Relaxed structures from a DFT study of randomly placed Si vacancies in TiSi2 (Cmcm); 3.0 per 100 lattice sites, or 5% of the Si sites

They can include metastable forms, forms that only their symmetry keeps from distorting, and reference structures, such as a clean host or a free molecule. Many lattices were held, and may come from another functional. Learned potentials proposed many of the starting structures, and made any amorphous part.

A periodic cell (126 Si and 66 Ti atoms), relaxed in PBEsol with the lattice free:
192
Lattice="1.7625 -6.6605 -10.6173 14.0848 -0.0003 3.5368 0 -13.3158 7.075" pbc="T T T"
Ti 1.767 -8.017 -9.732
Si 1.724 -9.99 -8.005
Si 3.527 -7.462 -7.965
Si 7.037 -7.464 -7.957
Ti 1.761 -5.303 -7.964
Si 10.638 -10.002 -6.288
Si 5.294 -12.554 -6.218
Si 1.768 -12.515 -6.203
Si 3.527 -10.006 -6.205
Si 7.053 -10.012 -6.209
Ti 1.769 -8.022 -6.194
Ti 5.278 -8.023 -6.194
Ti 8.823 -8.016 -6.223
Ti 12.303 -7.996 -6.174
Si 3.528 -5.852 -6.193
Si 10.57 -5.888 -6.209
Si 14.078 -5.901 -6.214
Si 7.037 -5.847 -6.188
Si 3.567 -16.642 -4.475
Si 8.844 -9.986 -4.46
Si 8.849 -14.187 -4.408
Si 1.762 -14.119 -4.428
Si 5.274 -14.12 -4.416
Ti 3.524 -11.961 -4.438
Ti 7.047 -11.97 -4.44
Ti 10.56 -11.966 -4.432
Ti 14.081 -11.963 -4.42
Si 1.766 -9.978 -4.419
Si 5.327 -9.986 -4.389
Si 12.273 -9.982 -4.406
Si 7.054 -7.482 -4.447
Si 10.563 -7.481 -4.426
Si 14.08 -7.475 -4.423
Si 3.529 -7.44 -4.409
Ti 1.788 -5.308 -4.403
Ti 5.27 -5.3 -4.399
Ti 8.807 -5.29 -4.435
Ti 12.325 -5.296 -4.419
Si 3.539 -3.329 -4.403
Si 3.523 -19.174 -2.659
Si 1.76 -16.658 -2.685
Si 8.908 -16.683 -2.737
Si 5.287 -16.643 -2.653
Ti 3.518 -14.678 -2.65
Ti 7.041 -14.66 -2.652
Ti 14.085 -14.674 -2.662
Si 12.325 -12.551 -2.675
Si 1.763 -12.506 -2.661
Si 5.276 -12.493 -2.67
Si 8.809 -12.468 -2.652
Si 14.079 -10.002 -2.662
Ti 1.747 -8.021 -2.682
Ti 5.31 -8.022 -2.684
Ti 8.803 -8 -2.697
Ti 12.325 -8.019 -2.651
Si 7.056 -5.898 -2.654
Si 14.095 -5.86 -2.652
Ti 10.567 -14.635 -2.605
Si 3.533 -9.958 -2.635
Si 7.135 -10.005 -2.591
Si 10.479 -10.008 -2.578
Si 10.554 -5.891 -2.647
Si 1.77 -3.343 -2.646
Si 5.301 -3.335 -2.629
Si 8.807 -3.319 -2.64
Si 3.532 -6.111 -2.469
Ti 5.288 -18.61 -0.886
Ti 8.796 -18.618 -0.864
Ti 12.332 -18.616 -0.873
Si 10.562 -16.669 -0.927
Si 14.038 -16.653 -0.939
Si 3.517 -16.634 -0.885
Si 7.091 -16.626 -0.926
Si 1.759 -14.115 -0.886
Si 5.279 -14.068 -0.867
Si 8.803 -14.084 -0.871
Si 12.335 -14.131 -0.878
Ti 3.52 -11.971 -0.9
Ti 6.999 -11.986 -0.9
Ti 10.617 -11.99 -0.886
Ti 14.083 -11.962 -0.892
Si 5.297 -9.952 -0.874
Si 12.305 -9.981 -0.876
Si 7.053 -7.552 -0.897
Si 10.519 -7.521 -0.872
Si 14.089 -7.473 -0.892
Ti 1.725 -5.277 -0.882
Ti 5.33 -5.281 -0.889
Ti 8.795 -5.308 -0.899
Ti 12.322 -5.309 -0.899
Si 3.53 -3.343 -0.885
Si 10.55 -3.312 -0.865
Si 1.761 -0.809 -0.882
Si 1.831 -9.933 -0.847
Si 7.1 -3.298 -0.843
Si 14.051 -3.335 -0.84
Si 3.529 -6.11 0.729
Si 8.807 -12.387 0.846
Si 10.47 -9.993 0.804
Ti 5.288 -8.007 0.85
Ti 10.59 -1.357 0.839
Si 1.755 -16.66 0.905
Si 12.318 -16.666 0.873
Si 5.296 -16.644 0.88
Si 8.809 -16.648 0.88
Ti 3.523 -14.674 0.885
Ti 10.561 -14.665 0.893
Ti 14.088 -14.678 0.885
Ti 7.044 -14.649 0.892
Si 1.748 -12.501 0.876
Si 12.333 -12.518 0.889
Si 5.269 -12.393 0.907
Si 3.595 -9.972 0.94
Si 7.038 -9.998 0.881
Si 14.089 -9.983 0.906
Ti 1.734 -8.015 0.914
Ti 8.802 -7.987 0.924
Ti 12.338 -8.008 0.881
Si 7.046 -5.928 0.885
Si 14.088 -5.857 0.869
Si 10.556 -5.804 0.885
Si 1.768 -3.344 0.882
Si 5.281 -3.35 0.874
Ti 7.001 -1.361 0.881
Ti 3.529 -1.347 0.88
Si 12.241 -3.352 0.964
Si 8.87 -3.325 0.956
Si 8.826 -0.643 2.517
Si 14.087 -16.648 2.643
Ti 3.458 -11.991 2.647
Ti 14.09 -11.952 2.644
Si 1.777 -9.979 2.644
Si 8.769 -9.965 2.646
Si 12.24 -9.969 2.649
Si 3.567 -7.539 2.631
Si 10.575 -7.434 2.647
Si 14.137 -7.449 2.65
Ti 1.782 -5.308 2.631
Ti 5.27 -5.305 2.621
Ti 8.768 -5.336 2.646
Si 3.526 -3.339 2.638
Si 7.063 -3.324 2.641
Si 7.05 -16.616 2.664
Si 10.56 -16.626 2.66
Si 1.754 -14.106 2.653
Si 5.286 -14.062 2.657
Si 12.322 -14.131 2.659
Si 8.809 -14.021 2.654
Ti 7.081 -11.972 2.653
Ti 10.559 -11.961 2.655
Si 6.977 -7.597 2.652
Ti 12.37 -5.342 2.651
Si 14.054 -3.329 2.66
Si 12.282 -0.918 2.66
Si 3.618 -10 4.33
Si 12.319 -16.657 4.429
Ti 3.524 -14.658 4.417
Ti 10.54 -14.66 4.437
Ti 14.089 -14.687 4.416
Ti 7.067 -14.639 4.433
Si 1.751 -12.512 4.434
Si 12.341 -12.502 4.405
Si 5.264 -12.39 4.39
Si 7.052 -9.995 4.433
Si 14.075 -9.983 4.404
Ti 1.76 -8.016 4.415
Ti 8.809 -7.983 4.375
Ti 12.335 -8.004 4.417
Si 7.033 -5.921 4.406
Si 14.085 -5.86 4.433
Si 10.557 -5.812 4.414
Si 12.217 -3.342 4.352
Si 8.81 -12.407 4.475
Si 10.468 -10.001 4.497
Ti 5.27 -7.992 4.47
Si 5.276 -14.072 6.162
Si 12.342 -14.121 6.176
Ti 3.532 -11.956 6.213
Ti 6.976 -11.967 6.17
Ti 10.652 -11.989 6.167
Ti 14.071 -11.957 6.2
Si 5.307 -9.968 6.175
Si 12.299 -9.979 6.184
Si 10.522 -7.53 6.177
Si 14.079 -7.468 6.195
Si 8.801 -13.812 6.36
Si 10.448 -10.038 7.871
Ti 14.084 -14.681 7.963
Si 12.289 -12.562 7.986
Si 5.321 -12.512 7.97
Si 14.081 -9.991 7.959
Ti 14.079 -11.957 9.729

A periodic cell (126 Si and 66 Ti atoms), relaxed in PBEsol with the lattice free:
192
Lattice="-8.793 6.6715 7.0729 3.5192 13.339 -3.5302 -10.5563 -0.0054 -10.6101" pbc="T T T"
Ti -7.062 11.973 -13.277
Ti -8.826 8.039 -11.497
Si -8.753 12.527 -11.498
Si -7.058 10.013 -11.447
Si -7.017 7.225 -9.903
Si -5.281 10.051 -9.757
Ti -10.533 12.014 -9.764
Si -10.534 3.324 -9.719
Ti -8.807 5.306 -9.698
Si -10.549 7.559 -9.695
Si -8.856 9.982 -9.655
Ti -7.078 11.968 -9.686
Ti -3.463 11.955 -9.691
Si -12.32 14.043 -9.653
Si -8.767 14.089 -9.697
Si -10.56 16.672 -9.711
Si -12.3 9.992 -9.472
Si -5.275 12.737 -8.116
Ti -10.603 1.383 -7.978
Si -8.781 3.288 -7.958
Si -10.535 5.886 -7.953
Si -7.019 5.876 -7.977
Ti -8.71 7.976 -7.984
Ti -5.294 8.025 -7.995
Si -7.045 10.008 -7.977
Si -3.524 10.017 -7.975
Ti -10.531 14.712 -7.959
Si -12.306 3.351 -7.949
Ti -12.322 7.934 -7.949
Si -12.286 12.24 -7.946
Si -8.847 12.422 -7.937
Si -1.745 12.515 -7.942
Ti -14.106 14.697 -7.923
Ti -7.051 14.71 -7.936
Si -12.324 16.669 -7.937
Si -12.303 9.991 -6.409
Si -8.879 10.003 -6.298
Si -12.31 14.054 -6.251
Si -10.526 3.298 -6.196
Si -7.049 3.287 -6.198
Ti -15.848 5.307 -6.178
Ti -12.31 5.333 -6.195
Ti -8.779 5.32 -6.194
Ti -5.277 5.3 -6.188
Si -7.021 7.476 -6.189
Si -3.536 7.483 -6.195
Si -14.096 7.588 -6.191
Si -10.527 7.584 -6.22
Si -15.773 10.021 -6.241
Si -5.286 10.013 -6.21
Si -1.763 9.997 -6.192
Ti -14.06 11.993 -6.184
Ti -7.029 11.994 -6.197
Ti -3.531 11.986 -6.204
Ti 0.003 11.973 -6.176
Si -8.798 14.087 -6.19
Si -5.266 14.137 -6.212
Si -1.75 14.139 -6.179
Si -10.555 16.664 -6.193
Si -7.039 16.664 -6.196
Ti -12.29 18.648 -6.215
Ti -10.527 12.024 -6.106
Si -14.093 16.681 -6.145
Si -15.831 13.885 -6.032
Si -8.789 3.317 -4.452
Si -14.041 10.039 -4.501
Si -10.584 10.015 -4.501
Si -7.087 10.03 -4.471
Ti -10.59 14.701 -4.457
Ti -7.009 14.704 -4.459
Ti -7.007 1.363 -4.398
Si -12.302 3.349 -4.436
Si -5.276 3.336 -4.428
Si -17.602 5.865 -4.393
Si -14.07 5.897 -4.443
Si -10.547 5.908 -4.447
Si -7.03 5.871 -4.419
Si -3.508 5.871 -4.427
Ti -15.856 8.005 -4.384
Ti -12.307 8.016 -4.422
Ti -8.787 8.022 -4.417
Ti -5.281 8.034 -4.422
Ti -1.765 8.032 -4.425
Si -17.519 10.045 -4.447
Si -3.526 10.015 -4.422
Si -0.004 10.001 -4.402
Si -12.359 12.541 -4.419
Si -5.274 12.536 -4.431
Si -1.764 12.536 -4.412
Si 1.75 12.53 -4.407
Ti -14.018 14.713 -4.423
Ti -3.526 14.706 -4.411
Si -8.794 16.635 -4.41
Si -12.324 16.717 -4.425
Si -8.786 12.797 -4.235
Si -7.034 3.325 -2.659
Ti -12.318 5.315 -2.66
Ti -8.797 5.309 -2.663
Si -14.06 7.484 -2.655
Si -7.039 7.481 -2.651
Si -3.52 7.474 -2.654
Si -0.007 7.467 -2.656
Si -15.807 10.005 -2.682
Si -12.312 9.985 -2.675
Si -8.794 10.017 -2.669
Ti -10.595 11.946 -2.665
Ti -6.997 11.953 -2.653
Si -10.535 16.616 -2.661
Si -7.059 16.617 -2.651
Ti -8.806 18.647 -2.654
Si -3.512 3.334 -2.645
Ti -5.269 5.312 -2.646
Ti -1.754 5.313 -2.633
Si -10.554 7.478 -2.649
Si -5.273 9.994 -2.648
Si -1.764 9.991 -2.633
Si 1.747 9.986 -2.614
Ti -14.04 11.96 -2.635
Ti -3.523 11.972 -2.646
Ti 0.001 11.972 -2.636
Si -12.266 14.14 -2.649
Si -5.319 14.122 -2.648
Si -1.76 14.14 -2.639
Si 1.751 14.149 -2.645
Si -3.526 16.668 -2.635
Si -17.596 7.259 -2.479
Si -8.799 12.802 -1.078
Ti -3.521 1.369 -0.876
Si -8.799 3.337 -0.888
Si -5.277 3.35 -0.874
Si -1.75 3.35 -0.866
Si -14.105 5.861 -0.896
Si -10.563 5.857 -0.89
Si -7.043 5.87 -0.884
Si -3.517 5.912 -0.856
Si 0.046 5.906 -0.861
Ti -15.788 8.045 -0.913
Ti -12.322 8.024 -0.871
Ti -8.799 8.021 -0.883
Ti -5.28 8.027 -0.89
Ti -1.758 8.02 -0.886
Si -14.069 10.005 -0.9
Si -10.542 10.018 -0.905
Si -7.004 10.021 -0.856
Si -12.313 12.537 -0.882
Si -5.276 12.531 -0.874
Si -1.759 12.537 -0.881
Ti -3.521 14.701 -0.879
Ti 0.009 14.71 -0.863
Si -8.792 16.634 -0.9
Si -5.282 16.669 -0.869
Si -1.768 16.68 -0.857
Si -3.471 10.012 -0.791
Si -0.058 10.008 -0.786
Ti -10.577 14.701 -0.85
Ti -7.01 14.699 -0.848
Si -3.524 3.343 0.906
Ti -8.805 5.302 0.888
Ti -5.283 5.314 0.89
Ti -1.751 5.333 0.889
Si -14.102 7.455 0.89
Si -10.553 7.464 0.885
Si -7.045 7.481 0.878
Si -3.533 7.586 0.906
Si -12.304 10.006 0.876
Si -8.793 10.013 0.865
Ti -10.535 11.986 0.86
Ti -7.061 11.986 0.871
Ti -3.52 12.007 0.868
Si -8.792 14.117 0.876
Si -5.27 14.116 0.912
Si -7.038 16.648 0.902
Si -3.531 16.652 0.916
Ti -5.278 18.644 0.904
Si -5.202 10.007 0.981
Si -10.545 10.023 2.65
Si -10.56 5.862 2.657
Si -7.051 5.889 2.66
Si -3.54 5.921 2.662
Ti -12.309 8.038 2.652
Ti -8.796 8.035 2.657
Ti -5.333 8 2.664
Si -7.022 10.02 2.655
Si -8.801 12.527 2.651
Si -5.245 12.469 2.671
Ti -7.024 14.689 2.672
Si -5.291 16.664 2.698
Si -10.545 7.47 4.431
Si -7.047 7.484 4.443
Si -8.784 10.007 4.442
Ti -7.067 11.982 4.397
Ti -8.778 8.033 6.22

A periodic cell (126 Si and 66 Ti atoms), relaxed in PBEsol with the lattice free:
192
Lattice="10.5532 -0.0015 7.0799 -3.5156 -13.324 3.5397 8.7905 -6.6607 -10.6125" pbc="T T T"
Ti 8.769 -8.016 -9.712
Ti 7.035 -11.987 -7.951
Si 8.825 -9.975 -7.992
Si 10.54 -7.427 -7.972
Si 7.045 -7.239 -7.853
Si 6.999 -19.118 -6.207
Si 8.78 -16.665 -6.182
Ti 7.077 -14.649 -6.186
Si 5.235 -12.461 -6.185
Si 8.798 -12.526 -6.184
Si 7.033 -9.983 -6.195
Si 10.553 -10.004 -6.187
Ti 5.309 -7.993 -6.212
Ti 8.806 -8.049 -6.183
Ti 12.3 -8.026 -6.193
Si 10.502 -5.861 -6.183
Si 3.57 -16.677 -4.469
Si 6.941 -16.648 -4.502
Si 5.263 -14.185 -4.454
Si 5.193 -9.951 -4.497
Si 7.014 -7.277 -4.525
Ti 5.291 -18.645 -4.408
Ti 8.791 -18.627 -4.416
Si 10.56 -16.657 -4.405
Si 8.798 -14.133 -4.41
Si 12.309 -14.131 -4.414
Ti 3.516 -11.986 -4.375
Ti 7.032 -11.981 -4.424
Ti 10.552 -11.964 -4.412
Ti 14.073 -11.96 -4.409
Si 8.798 -9.977 -4.414
Si 12.308 -9.979 -4.407
Si 15.83 -9.972 -4.401
Si 10.548 -7.462 -4.415
Si 14.066 -7.48 -4.416
Ti 5.27 -5.301 -4.424
Ti 8.809 -5.298 -4.39
Ti 12.297 -5.308 -4.425
Si 1.813 -16.712 -2.69
Si 5.241 -16.698 -2.66
Si 8.75 -16.664 -2.69
Ti 14.069 -14.687 -2.66
Si 5.276 -12.544 -2.659
Si 12.306 -12.513 -2.652
Si 3.515 -9.953 -2.701
Si 6.999 -9.984 -2.709
Ti 5.294 -8.004 -2.658
Ti 8.791 -8.015 -2.652
Si 3.521 -5.977 -2.738
Si 7.038 -5.856 -2.673
Si 10.547 -19.191 -2.648
Si 12.35 -16.666 -2.596
Ti 3.515 -14.678 -2.647
Ti 7.027 -14.684 -2.646
Ti 10.554 -14.692 -2.645
Si 15.831 -12.557 -2.635
Si 8.789 -12.512 -2.649
Si 10.58 -9.985 -2.601
Si 14.07 -9.995 -2.617
Si 17.552 -9.989 -2.59
Ti 12.294 -8.016 -2.638
Ti 15.843 -8.009 -2.635
Si 10.559 -5.864 -2.632
Si 14.06 -5.897 -2.649
Si 5.179 -3.369 -2.591
Ti 12.301 -18.635 -0.872
Si 3.48 -16.673 -0.869
Si 10.537 -16.657 -0.884
Si 7.027 -16.65 -0.881
Si 1.762 -14.151 -0.892
Si 5.27 -14.139 -0.877
Si 8.79 -14.126 -0.883
Si 12.312 -14.094 -0.867
Ti 3.518 -11.955 -0.88
Ti 7.029 -11.964 -0.886
Ti 10.545 -11.974 -0.874
Ti 14.07 -11.988 -0.913
Si 1.752 -9.968 -0.888
Si 5.273 -9.968 -0.905
Si 8.789 -9.975 -0.893
Si 7.04 -7.464 -0.89
Si 3.521 -7.426 -0.897
Ti 5.323 -5.351 -0.894
Ti 1.727 -5.341 -0.901
Ti 8.773 -5.304 -0.912
Ti 12.36 -5.327 -0.88
Ti 15.769 -5.329 -0.89
Si 7.019 -3.34 -0.885
Si 1.789 -0.865 -0.864
Si 14.152 -16.65 -0.783
Si 15.818 -14.182 -0.835
Si 12.37 -9.98 -0.806
Si 15.773 -9.982 -0.804
Si 14.069 -7.542 -0.85
Si 10.546 -7.261 -0.752
Si 10.56 -3.37 -0.848
Ti -0.003 -14.658 0.845
Si 1.828 -3.341 0.797
Si 5.188 -3.344 0.786
Si 14.105 -19.088 0.91
Si 5.275 -16.668 0.889
Si 8.795 -16.682 0.903
Si 12.316 -16.673 0.902
Ti 3.517 -14.686 0.894
Ti 7.04 -14.689 0.894
Ti 10.554 -14.688 0.887
Ti 14.018 -14.665 0.896
Si 1.757 -12.573 0.902
Si 5.276 -12.527 0.886
Si 8.79 -12.525 0.89
Si 12.344 -12.437 0.892
Si -0.038 -10.008 0.923
Si 3.514 -9.997 0.878
Si 7.032 -10.004 0.876
Si 10.566 -9.977 0.887
Ti 1.765 -8.013 0.883
Ti 5.279 -8.015 0.888
Ti 8.776 -8.046 0.892
Ti 12.29 -8.002 0.874
Si 7.086 -5.868 0.889
Si 0.003 -5.848 0.888
Si 3.523 -5.76 0.856
Si 8.825 -3.381 0.899
Si 12.306 -3.389 0.893
Ti 3.517 -1.337 0.93
Si 14.072 -6.065 0.983
Si 10.579 -7.262 2.541
Si 1.762 -9.99 2.649
Si 5.276 -9.982 2.649
Si 12.392 -9.946 2.594
Si 0.006 -7.466 2.649
Si 3.519 -7.419 2.637
Si 3.518 -3.323 2.634
Si 7 -3.333 2.61
Si 10.556 -16.675 2.681
Si 1.711 -14.245 2.656
Si 5.279 -14.139 2.656
Si 8.799 -14.144 2.658
Si 12.308 -14.1 2.652
Ti 0.008 -11.962 2.655
Ti 3.522 -11.966 2.657
Ti 7.035 -11.965 2.661
Ti 10.551 -11.971 2.655
Si -1.836 -9.986 2.743
Si 8.804 -9.982 2.65
Si 7.036 -7.456 2.664
Ti 1.764 -5.311 2.664
Ti 5.286 -5.308 2.659
Ti 8.774 -5.302 2.692
Ti 12.32 -5.301 2.661
Si 10.59 -3.358 2.68
Si 14.082 -3.358 2.652
Si 5.284 -0.812 2.662
Ti 3.527 -14.691 4.423
Ti 7.038 -14.68 4.424
Ti 10.557 -14.688 4.424
Si 1.755 -12.573 4.405
Si 5.278 -12.531 4.428
Si 8.801 -12.53 4.428
Si 12.309 -12.508 4.438
Si 3.52 -10.006 4.425
Si 7.045 -9.996 4.422
Si 10.594 -9.988 4.376
Ti 1.762 -8.023 4.423
Ti 5.271 -8.022 4.422
Ti 8.816 -8.018 4.408
Ti 12.293 -8.001 4.427
Si 3.524 -5.856 4.435
Si 10.544 -5.858 4.412
Si 7.035 -5.848 4.435
Si 5.279 -3.34 4.426
Si 8.786 -3.341 4.419
Ti 7.038 -1.362 4.429
Ti 10.552 -1.365 4.428
Si 12.407 -3.363 4.489
Si 8.793 -14.161 6.188
Si 5.282 -14.143 6.197
Ti 3.517 -11.966 6.189
Ti 7.041 -11.96 6.195
Ti 10.557 -11.957 6.194
Si 5.282 -9.986 6.201
Si 8.811 -9.982 6.182
Si 7.042 -7.474 6.185
Si 10.55 -7.461 6.195
Ti 8.796 -5.303 6.205
Si 10.561 -3.322 6.203
Si 8.801 -0.76 6.215
Si 8.806 -12.57 7.971
Si 5.271 -12.524 7.954
Si 7.044 -10.007 7.986
Ti 8.793 -8.02 7.96
Ti 7.034 -11.995 9.692
